Relaxed structures from a DFT study of these cases:
- the reaction Hf(acac)3* + F* + Hacac(g) → Hf(acac)4* + HF(g) at a top Hf atom (originally bonded to 6 F) on amorphous HfF4
- the reaction Hf(acac)4* → Hf vacancy + Hf(acac)4(g) at a top Hf atom (originally bonded to 6 F) on amorphous HfF4
- the reaction Hf* + 4 F* → Hf vacancy + HfF4(g) at a top Hf atom (originally bonded to 6 F) on amorphous HfF4
- the reaction Hf* + 4 F* + 4 Hacac(g) → Hf vacancy + Hf(acac)4(g) + 4 HF(g) at a top Hf atom (originally bonded to 6 F) on amorphous HfF4
- the reaction Hf(acac)3* + F* + Sn(acac)2(g) → Hf(acac)4* + SnF(acac)(g) at a top Hf atom (originally bonded to 6 F) on amorphous HfF4
- the reaction Hf* + 4 F* + 4 Sn(acac)2(g) → Hf vacancy + Hf(acac)4(g) + 4 SnF(acac)(g) at a top Hf atom (originally bonded to 6 F) on amorphous HfF4
- a top Hf atom (originally bonded to 6 F) carrying 3 acac (the surface has 3 F fewer) on amorphous HfF4
- a top Hf atom (originally bonded to 6 F) carrying 4 acac (the surface has 4 F fewer) on amorphous HfF4

They can include metastable forms and reference structures, such as a clean host or a free molecule. Learned potentials proposed many of the starting structures, and made any amorphous part.

A slab (C20F80H28Hf21O8), relaxed in r2SCAN+rVV10 with the first 41 atoms held:
157
Lattice="11.8 0 0 0 11.8 0 0 0 30" pbc="T T F"
F 5.717 9.584 6
F 1.492 7.548 6.907
F 9.397 2.659 7.144
F 1.214 11.111 7.293
F 5.964 4.958 7.647
F 2.848 3.16 7.697
F 9.274 11.02 7.718
F 5.382 11.571 7.737
F 3.58 6.214 7.822
F 3.494 8.928 7.803
Hf 5.394 9.531 7.841
F 5.854 7.575 8.051
F 11.416 1.073 8.326
F 5.754 2.096 8.572
F 0.294 3.442 8.555
F 7.288 9.639 8.612
F 8.407 6.707 8.658
Hf 2.073 7.484 8.687
Hf 10.201 2.698 8.822
F 10.072 4.825 8.817
F 11.653 7.276 8.796
F 3.118 0.094 8.944
F 1.584 5.478 9.087
Hf 5.205 5.897 9.073
Hf 1.021 11.507 9.11
F 1.482 9.423 9.271
Hf 2.189 3.504 9.42
Hf 8.826 10.73 9.517
Hf 5.036 0.693 9.615
F 9.318 0.978 9.594
F 9.474 8.8 9.646
Hf 9.971 6.732 9.745
F 4.931 10.3 9.732
F 11.016 10.793 9.744
F 8.427 3.249 9.844
F 3.878 7.447 9.807
F 1.375 1.622 9.867
F 7.02 11.754 9.894
F 3.743 4.77 10.005
F 3.712 2.307 10.123
F 6.196 4.356 10.172
F 6.29 6.858 10.497
F 1.556 7.263 10.784
F 10.956 2.852 10.853
F 11.039 5.338 10.961
F 5.918 1.929 11.193
F 8.644 6.528 11.234
F 1.637 11.239 11.152
F 10.95 7.707 11.408
F 7.497 8.989 11.403
F 4.22 0.166 11.494
Hf 7.234 3.4 11.565
F 1.81 3.685 11.588
F 9.322 11.072 11.558
F 8.296 1.656 11.923
F 9.002 4.191 12.068
F 2.305 9.174 12.304
F 6.747 5.221 12.426
F 4.966 7.305 12.544
Hf 7.134 7.394 12.474
Hf 10.962 4.1 12.608
Hf 0.817 7.768 12.561
F 4.033 4.569 12.719
F 2.301 1.265 12.813
F 11.59 9.524 12.81
Hf 2.924 11.07 12.762
F 4.595 9.943 12.96
F 0.287 5.885 13.078
F 10.293 2.233 13.186
F 2.579 6.886 13.205
F 7.305 11.452 13.206
Hf 9.238 0.439 13.29
F 6.917 2.988 13.581
Hf 2.694 3.136 13.577
F 8.707 7.35 13.555
F 11.219 0.064 13.687
F 0.654 3.37 13.74
F 6.687 8.967 13.819
F 4.541 2.477 14.013
Hf 4.314 6.162 14.095
F 10.134 4.723 14.183
F 9.489 10.384 14.278
F 1.653 10.685 14.29
F 4.038 11.782 14.309
F 6.26 6.632 14.407
F 0.725 8.247 14.579
Hf 5.904 10.647 14.599
F 2.702 4.844 14.703
Hf 11.434 10.073 14.877
F 8.743 1.143 14.991
F 6.187 0.865 15.06
F 5.164 4.577 15.158
F 2.285 2.346 15.26
H 0.058 5.749 15.487
Hf 6.123 2.812 15.57
F 3.77 7.128 15.627
F 7.882 3.798 15.83
F 4.722 9.768 15.829
F 7.289 10.518 15.91
F 10.608 8.933 16.162
F 0.051 11.3 16.279
C 0.27 5.698 16.554
O 4.547 2.065 16.671
H 1.333 5.54 16.708
H 2.964 11.471 16.746
H 7.824 8.433 16.937
H 3.413 4.25 17.025
O 9.973 4.769 16.995
H 11.755 6.661 16.964
C 11.224 4.63 17.148
O 7.199 1.919 17.228
H 2.32 1.184 17.345
C 4.443 1.009 17.378
C 3.082 0.431 17.527
O 6.083 4.147 17.5
C 11.782 3.537 17.837
C 7.211 8.273 17.827
H 6.319 8.89 17.762
H 8.651 11.568 17.785
C 6.86 0.849 17.889
H 1.058 3.454 17.894
Hf 8.29 3.976 17.928
C 5.22 5.06 17.854
O 7.892 6.037 17.884
C 6.902 6.825 17.937
C 5.555 0.38 17.958
C 3.794 4.639 17.971
C 5.579 6.369 18.088
H 4.794 7.095 18.241
H 11.564 0.464 18.291
O 9.715 2.492 18.281
C 11.003 2.506 18.34
H 3.17 5.467 18.299
H 5.381 11.261 18.499
H 2.952 11.733 18.488
C 7.954 0.1 18.558
H 3.731 3.817 18.69
H 7.831 8.571 18.677
C 11.622 1.308 18.983
H 7.569 11.034 19.092
H 8.516 0.755 19.223
H 0.867 1.479 19.234
O 9.41 4.834 19.586
O 7.323 3.212 19.657
H 11.062 1.048 19.883
C 9.623 4.449 20.77
C 7.69 2.965 20.858
H 11.699 4.789 20.963
H 6.643 1.135 21.107
C 8.841 3.488 21.433
H 10.708 6.179 21.357
C 10.78 5.097 21.469
C 6.766 2.082 21.638
H 5.779 2.548 21.677
H 9.078 3.234 22.456
H 10.84 4.831 22.522
H 7.121 1.894 22.649

A slab (C20F80H28Hf21O8), relaxed in r2SCAN+rVV10 with the first 41 atoms held:
157
Lattice="11.8 0 0 0 11.8 0 0 0 30" pbc="T T F"
F 5.717 9.584 6
F 1.492 7.548 6.907
F 9.397 2.659 7.144
F 1.214 11.111 7.293
F 5.964 4.958 7.647
F 2.848 3.16 7.697
F 9.274 11.02 7.718
F 5.382 11.571 7.737
F 3.58 6.214 7.822
F 3.494 8.928 7.803
Hf 5.394 9.531 7.841
F 5.854 7.575 8.051
F 11.416 1.073 8.326
F 5.754 2.096 8.572
F 0.294 3.442 8.555
F 7.288 9.639 8.612
F 8.407 6.707 8.658
Hf 2.073 7.484 8.687
Hf 10.201 2.698 8.822
F 10.072 4.825 8.817
F 11.653 7.276 8.796
F 3.118 0.094 8.944
F 1.584 5.478 9.087
Hf 5.205 5.897 9.073
Hf 1.021 11.507 9.11
F 1.482 9.423 9.271
Hf 2.189 3.504 9.42
Hf 8.826 10.73 9.517
Hf 5.036 0.693 9.615
F 9.318 0.978 9.594
F 9.474 8.8 9.646
Hf 9.971 6.732 9.745
F 4.931 10.3 9.732
F 11.016 10.793 9.744
F 8.427 3.249 9.844
F 3.878 7.447 9.807
F 1.375 1.622 9.867
F 7.02 11.754 9.894
F 3.743 4.77 10.005
F 3.712 2.307 10.123
F 6.196 4.356 10.172
F 6.289 6.859 10.497
F 1.554 7.263 10.783
F 10.955 2.856 10.854
F 11.038 5.34 10.964
F 5.917 1.93 11.194
F 8.643 6.528 11.233
F 1.638 11.237 11.151
F 10.948 7.71 11.407
F 7.498 8.99 11.403
F 4.22 0.166 11.494
Hf 7.232 3.4 11.566
F 1.813 3.684 11.586
F 9.323 11.073 11.558
F 8.295 1.657 11.926
F 8.999 4.193 12.07
F 2.307 9.171 12.305
F 6.745 5.222 12.426
F 4.965 7.307 12.543
Hf 7.133 7.394 12.473
Hf 10.957 4.102 12.611
Hf 0.816 7.767 12.56
F 4.035 4.566 12.716
F 2.3 1.262 12.811
F 11.593 9.525 12.809
Hf 2.925 11.067 12.761
F 4.598 9.943 12.958
F 0.276 5.889 13.084
F 10.294 2.231 13.185
F 2.577 6.879 13.198
F 7.306 11.451 13.205
Hf 9.237 0.438 13.291
F 6.915 2.991 13.584
Hf 2.693 3.134 13.571
F 8.707 7.347 13.554
F 11.218 0.064 13.696
F 0.654 3.373 13.736
F 6.689 8.966 13.819
F 4.54 2.476 14.012
Hf 4.313 6.161 14.091
F 10.128 4.715 14.191
F 9.488 10.382 14.275
F 1.654 10.683 14.289
F 4.038 11.781 14.308
F 6.257 6.633 14.407
F 0.726 8.246 14.578
Hf 5.904 10.646 14.599
F 2.703 4.842 14.699
Hf 11.434 10.069 14.878
F 8.744 1.142 14.992
F 6.186 0.865 15.057
F 5.162 4.578 15.158
F 2.281 2.344 15.254
H 11.753 5.829 15.532
Hf 6.115 2.81 15.572
F 3.765 7.13 15.619
F 7.874 3.793 15.843
F 4.721 9.765 15.825
F 7.288 10.517 15.911
F 10.602 8.928 16.155
F 0.059 11.288 16.285
H 1.32 5.46 16.616
C 0.258 5.678 16.567
O 4.536 2.061 16.665
H 2.911 11.531 16.683
H 7.807 8.406 16.913
H 3.402 4.238 17.012
O 9.958 4.76 17.012
H 0.035 6.618 17.081
O 7.182 1.91 17.234
C 11.208 4.609 17.154
C 4.425 1.003 17.368
H 2.306 1.209 17.386
C 3.059 0.435 17.51
O 6.067 4.138 17.506
H 6.307 8.879 17.738
C 11.762 3.51 17.838
C 5.202 5.053 17.85
C 7.198 8.261 17.809
H 8.638 11.567 17.8
C 5.533 0.369 17.949
C 6.839 0.838 17.889
H 1.039 3.421 17.888
Hf 8.272 3.966 17.941
O 7.876 6.026 17.908
C 6.886 6.816 17.938
C 3.774 4.635 17.958
C 5.561 6.363 18.08
H 4.776 7.091 18.22
H 11.547 0.443 18.28
O 9.692 2.476 18.286
C 10.98 2.483 18.342
H 3.148 5.467 18.272
H 2.937 11.682 18.441
H 5.356 11.248 18.486
C 7.928 0.088 18.566
H 3.704 3.82 18.684
H 7.824 8.571 18.65
C 11.595 1.281 18.982
H 7.539 11.017 19.087
H 8.476 0.741 19.245
H 0.836 1.451 19.246
O 9.401 4.811 19.603
O 7.302 3.203 19.67
H 11.024 1.011 19.872
C 9.63 4.398 20.775
C 7.683 2.932 20.862
H 11.701 4.794 20.905
H 6.517 1.167 21.066
C 8.851 3.428 21.428
C 10.797 5.028 21.473
H 10.685 6.113 21.453
C 6.752 2.061 21.647
H 5.811 2.596 21.795
H 9.102 3.148 22.441
H 10.91 4.684 22.499
H 7.161 1.78 22.615

A slab (C20F80H28Hf21O8), relaxed in r2SCAN+rVV10 with the first 41 atoms held:
157
Lattice="11.8 0 0 0 11.8 0 0 0 30" pbc="T T F"
F 5.717 9.584 6
F 1.492 7.548 6.907
F 9.397 2.659 7.144
F 1.214 11.111 7.293
F 5.964 4.958 7.647
F 2.848 3.16 7.697
F 9.274 11.02 7.718
F 5.382 11.571 7.737
F 3.58 6.214 7.822
F 3.494 8.928 7.803
Hf 5.394 9.531 7.841
F 5.854 7.575 8.051
F 11.416 1.073 8.326
F 5.754 2.096 8.572
F 0.294 3.442 8.555
F 7.288 9.639 8.612
F 8.407 6.707 8.658
Hf 2.073 7.484 8.687
Hf 10.201 2.698 8.822
F 10.072 4.825 8.817
F 11.653 7.276 8.796
F 3.118 0.094 8.944
F 1.584 5.478 9.087
Hf 5.205 5.897 9.073
Hf 1.021 11.507 9.11
F 1.482 9.423 9.271
Hf 2.189 3.504 9.42
Hf 8.826 10.73 9.517
Hf 5.036 0.693 9.615
F 9.318 0.978 9.594
F 9.474 8.8 9.646
Hf 9.971 6.732 9.745
F 4.931 10.3 9.732
F 11.016 10.793 9.744
F 8.427 3.249 9.844
F 3.878 7.447 9.807
F 1.375 1.622 9.867
F 7.02 11.754 9.894
F 3.743 4.77 10.005
F 3.712 2.307 10.123
F 6.196 4.356 10.172
F 6.262 6.874 10.517
F 10.883 2.721 10.804
F 1.607 7.28 10.824
F 10.936 5.29 10.98
F 5.955 1.946 11.179
F 8.624 6.493 11.217
F 1.693 11.202 11.159
F 1.301 3.871 11.336
F 10.996 7.665 11.412
F 4.257 0.143 11.517
Hf 7.293 3.407 11.547
F 7.525 8.959 11.471
F 9.292 11.198 11.578
F 8.288 1.656 12.014
F 9.103 4.063 12.177
F 6.776 5.203 12.399
Hf 11.166 3.901 12.491
Hf 7.128 7.335 12.494
F 2.365 9.095 12.487
F 4.934 7.119 12.624
Hf 0.848 7.663 12.613
F 11.611 9.448 12.846
Hf 2.967 11.023 12.774
F 2.49 1.3 12.88
F 3.889 4.294 12.95
F 10.571 1.826 13.013
F 4.678 9.923 12.986
F 0.19 5.825 13.105
F 2.549 6.652 13.314
F 7.181 11.515 13.314
Hf 9.138 0.394 13.392
F 6.857 3.068 13.544
F 8.7 7.208 13.566
F 0.931 3.228 13.682
F 6.675 8.844 13.874
F 9.473 10.248 13.892
F 1.393 10.975 14.029
Hf 2.851 2.861 14.136
F 4.706 2.17 14.221
F 10.432 4.173 14.231
Hf 4.362 5.967 14.203
F 6.28 6.492 14.451
F 3.938 11.546 14.482
F 0.801 8.251 14.611
Hf 5.906 10.495 14.725
F 10.727 0.158 14.811
F 8.315 1.545 14.828
Hf 11.38 9.975 14.904
F 2.812 4.636 15.105
F 5.292 4.381 15.257
F 6.055 0.606 15.481
H 11.24 6.501 15.529
Hf 6.434 2.619 15.556
F 3.821 7.06 15.636
F 2.298 1.951 15.692
F 7.526 10.433 15.771
H 1.034 5.763 15.907
F 10.276 8.844 15.939
F 7.743 4.043 16.124
F 4.924 9.614 16.092
C 0.064 6.055 16.298
F 0.549 10.469 16.467
O 4.784 2.391 16.857
H 0.945 3.562 16.929
C 11.103 4.931 16.893
H 0.646 1.147 17.142
O 9.866 5.158 17.068
H 0.203 6.823 17.066
C 11.713 3.71 17.212
O 7.335 1.968 17.322
H 8.262 8.716 17.347
H 3.702 4.436 17.419
H 10.855 0.515 17.595
C 10.988 2.628 17.692
H 2.726 0.634 17.842
C 11.603 1.274 17.812
C 4.601 1.586 17.832
H 5.095 7.563 17.851
H 8.433 11.369 17.91
C 5.832 6.795 18.036
C 6.955 1.021 18.124
O 9.759 2.707 18.056
C 5.42 5.469 18.142
H 3.345 6.037 18.106
H 6.739 9.266 18.068
H 2.639 2.356 18.181
Hf 8.375 4.286 18.219
O 6.232 4.479 18.232
C 3.96 5.146 18.204
C 7.159 7.165 18.242
C 7.581 8.589 18.194
C 5.619 0.805 18.397
C 3.218 1.456 18.37
O 8.084 6.325 18.521
C 8.029 0.189 18.719
H 0.139 1.112 18.842
H 5.347 0.064 19.135
H 8.842 0.821 19.074
H 8.148 8.826 19.096
H 3.756 4.655 19.16
H 3.232 1.215 19.433
H 7.653 11.333 19.501
O 9.838 4.847 19.708
O 7.77 3.202 19.937
H 0.552 4.626 20.471
C 10.287 4.262 20.734
C 8.35 2.804 21.005
H 7.083 1.109 21.251
C 11.599 4.77 21.25
C 9.616 3.223 21.398
H 11.526 5.846 21.421
C 7.548 1.878 21.867
H 0.115 4.271 22.164
H 6.738 2.45 22.327
H 10.044 2.817 22.302
H 8.146 1.422 22.653

A slab (C20F80H28Hf21O8), relaxed in r2SCAN+rVV10 with the first 41 atoms held:
157
Lattice="11.8 0 0 0 11.8 0 0 0 30" pbc="T T F"
F 5.717 9.584 6
F 1.492 7.548 6.907
F 9.397 2.659 7.144
F 1.214 11.111 7.293
F 5.964 4.958 7.647
F 2.848 3.16 7.697
F 9.274 11.02 7.718
F 5.382 11.571 7.737
F 3.58 6.214 7.822
F 3.494 8.928 7.803
Hf 5.394 9.531 7.841
F 5.854 7.575 8.051
F 11.416 1.073 8.326
F 5.754 2.096 8.572
F 0.294 3.442 8.555
F 7.288 9.639 8.612
F 8.407 6.707 8.658
Hf 2.073 7.484 8.687
Hf 10.201 2.698 8.822
F 10.072 4.825 8.817
F 11.653 7.276 8.796
F 3.118 0.094 8.944
F 1.584 5.478 9.087
Hf 5.205 5.897 9.073
Hf 1.021 11.507 9.11
F 1.482 9.423 9.271
Hf 2.189 3.504 9.42
Hf 8.826 10.73 9.517
Hf 5.036 0.693 9.615
F 9.318 0.978 9.594
F 9.474 8.8 9.646
Hf 9.971 6.732 9.745
F 4.931 10.3 9.732
F 11.016 10.793 9.744
F 8.427 3.249 9.844
F 3.878 7.447 9.807
F 1.375 1.622 9.867
F 7.02 11.754 9.894
F 3.743 4.77 10.005
F 3.712 2.307 10.123
F 6.196 4.356 10.172
F 6.23 6.867 10.539
F 1.65 7.299 10.815
F 10.841 2.676 10.861
F 10.925 5.274 10.957
F 5.969 1.95 11.163
F 8.609 6.504 11.205
F 1.816 11.164 11.151
F 1.295 3.832 11.325
F 4.318 0.178 11.538
Hf 7.293 3.42 11.544
F 11.001 7.605 11.472
F 7.478 8.934 11.488
F 9.136 11.149 11.556
F 8.308 1.669 11.991
F 9.074 4.117 12.176
F 6.747 5.208 12.403
Hf 11.145 3.947 12.51
Hf 7.118 7.315 12.512
F 0.115 9.537 12.508
Hf 0.908 7.652 12.598
F 2.501 9.054 12.63
F 4.917 7.105 12.705
Hf 3.077 11.003 12.758
F 2.503 1.244 12.934
F 4.813 9.964 12.929
F 11.192 11.758 12.942
F 3.845 4.326 13.011
F 0.426 5.752 12.967
Hf 9.192 0.44 13.346
F 10.351 2.168 13.31
F 7.252 11.475 13.361
F 6.798 3.075 13.514
F 2.552 6.764 13.555
F 8.699 7.185 13.567
F 0.901 3.195 13.701
F 9.506 10.084 13.832
F 6.707 8.803 13.926
Hf 2.827 2.852 14.161
F 10.47 4.575 14.178
F 1.55 10.923 14.192
F 4.686 2.168 14.268
Hf 4.382 5.954 14.306
Hf 11.408 10.285 14.435
F 6.301 6.465 14.501
F 0.177 8.235 14.459
F 4.008 11.51 14.482
F 8.233 1.58 14.78
Hf 5.976 10.477 14.751
F 10.318 0.127 15.139
F 2.821 4.588 15.19
F 5.323 4.362 15.302
H 0.314 5.964 15.364
F 6.071 0.582 15.527
Hf 6.477 2.599 15.546
F 2.309 1.899 15.709
F 3.905 6.959 15.827
F 7.569 10.385 15.83
F 7.815 4.035 16.073
F 4.941 9.574 16.071
F 11.697 10.051 16.303
C 0.339 5.999 16.453
H 1.375 5.911 16.773
H 11.713 6.953 16.76
O 4.846 2.378 16.894
C 11.289 4.885 16.952
O 10.042 5.109 17.012
H 1.12 3.506 17.076
H 0.793 1.082 17.226
O 7.416 1.99 17.318
C 0.068 3.647 17.277
H 8.308 8.772 17.439
H 3.773 4.477 17.494
H 10.971 0.447 17.558
C 11.11 2.561 17.693
C 11.705 1.198 17.839
H 2.833 0.615 17.921
C 4.695 1.586 17.88
H 8.557 11.417 17.862
O 9.866 2.653 17.995
C 7.059 1.039 18.129
Hf 8.5 4.247 18.136
H 5.159 7.528 18.094
O 6.355 4.449 18.223
C 5.529 5.427 18.233
C 5.917 6.763 18.177
H 6.789 9.239 18.214
H 2.731 2.336 18.258
C 7.253 7.139 18.269
C 7.647 8.575 18.286
C 5.731 0.819 18.433
C 3.322 1.442 18.442
C 4.079 5.076 18.352
H 3.454 5.963 18.415
O 8.214 6.303 18.383
C 8.146 0.202 18.693
H 0.172 1.027 18.888
H 8.953 0.828 19.068
H 5.48 0.077 19.179
H 3.942 4.456 19.243
H 8.219 8.777 19.195
H 3.35 1.204 19.504
H 7.776 11.318 19.453
O 9.965 4.843 19.619
O 7.913 3.201 19.891
H 0.692 4.604 20.372
C 10.424 4.284 20.655
C 8.493 2.83 20.966
C 11.743 4.801 21.144
H 7.338 1.065 21.26
C 9.759 3.26 21.348
H 11.686 5.884 21.258
C 7.698 1.913 21.844
H 0.255 4.343 22.081
H 6.814 2.45 22.198
H 10.19 2.877 22.261
H 8.269 1.559 22.7

A slab (C20F80H28Hf21O8), relaxed in r2SCAN+rVV10 with the first 41 atoms held:
157
Lattice="11.8 0 0 0 11.8 0 0 0 30" pbc="T T F"
F 5.717 9.584 6
F 1.492 7.548 6.907
F 9.397 2.659 7.144
F 1.214 11.111 7.293
F 5.964 4.958 7.647
F 2.848 3.16 7.697
F 9.274 11.02 7.718
F 5.382 11.571 7.737
F 3.58 6.214 7.822
F 3.494 8.928 7.803
Hf 5.394 9.531 7.841
F 5.854 7.575 8.051
F 11.416 1.073 8.326
F 5.754 2.096 8.572
F 0.294 3.442 8.555
F 7.288 9.639 8.612
F 8.407 6.707 8.658
Hf 2.073 7.484 8.687
Hf 10.201 2.698 8.822
F 10.072 4.825 8.817
F 11.653 7.276 8.796
F 3.118 0.094 8.944
F 1.584 5.478 9.087
Hf 5.205 5.897 9.073
Hf 1.021 11.507 9.11
F 1.482 9.423 9.271
Hf 2.189 3.504 9.42
Hf 8.826 10.73 9.517
Hf 5.036 0.693 9.615
F 9.318 0.978 9.594
F 9.474 8.8 9.646
Hf 9.971 6.732 9.745
F 4.931 10.3 9.732
F 11.016 10.793 9.744
F 8.427 3.249 9.844
F 3.878 7.447 9.807
F 1.375 1.622 9.867
F 7.02 11.754 9.894
F 3.743 4.77 10.005
F 3.712 2.307 10.123
F 6.196 4.356 10.172
F 6.187 6.868 10.592
F 1.537 7.157 10.756
F 10.852 2.737 10.853
F 10.93 5.336 10.979
F 1.856 11.278 11.069
F 5.999 1.936 11.171
F 8.628 6.503 11.224
F 1.289 3.855 11.328
F 4.245 0.184 11.548
F 10.977 7.716 11.489
F 7.54 8.926 11.509
F 9.126 11.081 11.543
Hf 7.307 3.415 11.584
F 2.73 8.913 11.887
F 8.325 1.625 12.044
F 9.106 4.097 12.184
F 0.401 9.735 12.27
Hf 11.239 4.012 12.51
F 6.757 5.175 12.451
Hf 7.145 7.286 12.475
Hf 0.949 7.794 12.529
F 11.245 0.056 12.557
F 4.957 9.906 12.615
Hf 3.049 10.758 12.597
F 0.547 5.864 12.911
F 3.439 2.118 13.036
F 5.181 7.153 13.084
Hf 9.412 0.427 13.254
F 10.451 2.254 13.303
F 3.869 4.965 13.488
F 7.598 11.096 13.509
F 1.635 0.071 13.635
F 6.859 2.99 13.599
F 8.488 6.811 13.729
F 1.057 3.445 13.807
F 2.438 7.153 13.818
F 9.894 10.248 13.942
F 6.954 8.737 14.032
F 2.032 9.594 14.086
F 10.565 4.705 14.151
F 11.672 8.401 14.2
Hf 0.1 10.542 14.244
Hf 2.976 3.342 14.417
Hf 5.896 10.417 14.417
F 3.975 11.237 14.387
F 5.991 0.722 14.501
F 8.424 1.3 14.837
F 10.849 0.39 14.917
Hf 4.157 6.675 14.89
F 4.624 8.755 14.937
F 4.891 3.112 15.178
F 5.824 5.883 15.356
H 0.218 6.279 15.361
Hf 6.743 2.323 15.614
F 2.961 5.043 15.664
F 8.164 3.79 15.816
F 2.473 2.201 15.872
F 0.406 10.339 16.117
F 6.361 10.372 16.257
C 0.182 6.437 16.441
H 11.362 7.316 16.607
H 7.619 8.186 16.624
H 8.368 11.061 16.637
F 3.719 7.204 16.69
H 1.194 6.588 16.811
O 5.557 1.113 16.862
H 9.937 11.789 16.929
O 10.062 5.207 16.995
C 11.334 5.234 17.021
H 3.115 11.765 17.236
O 8.076 1.834 17.339
O 6.271 3.638 17.322
H 1.388 4.248 17.438
C 9.02 11.452 17.417
C 0.313 4.174 17.515
H 0.373 1.008 17.587
H 6.214 7.923 17.629
C 4.655 1.303 17.734
C 7.284 8.135 17.666
Hf 8.593 4.018 17.882
O 7.652 5.847 17.948
C 11.55 2.993 17.969
C 3.817 0.116 18.064
C 8.414 0.827 18.086
O 10.282 2.822 18.103
C 5.253 3.65 18.131
H 4.899 5.738 18.141
H 7.461 9.096 18.141
H 9.257 10.659 18.123
H 4.447 11.027 18.114
H 1.645 2.032 18.249
C 0.586 1.805 18.306
C 4.44 2.549 18.34
C 8.015 7.02 18.312
C 4.983 4.92 18.86
H 3.247 0.243 18.982
H 3.624 2.648 19.04
C 9.03 7.237 19.241
H 0.315 1.433 19.297
H 4.066 4.849 19.441
C 8.254 0.861 19.463
H 5.821 5.154 19.52
H 9.261 8.253 19.528
O 9.548 4.96 19.59
O 7.723 3.151 19.654
C 9.718 6.188 19.864
H 8.46 11.758 20.019
C 7.806 1.991 20.163
H 11.712 6.15 20.574
C 10.733 6.481 20.928
H 10.78 7.539 21.18
C 7.408 1.881 21.601
H 6.379 2.231 21.704
H 10.501 5.897 21.82
H 7.487 0.866 21.982
H 8.031 2.55 22.197
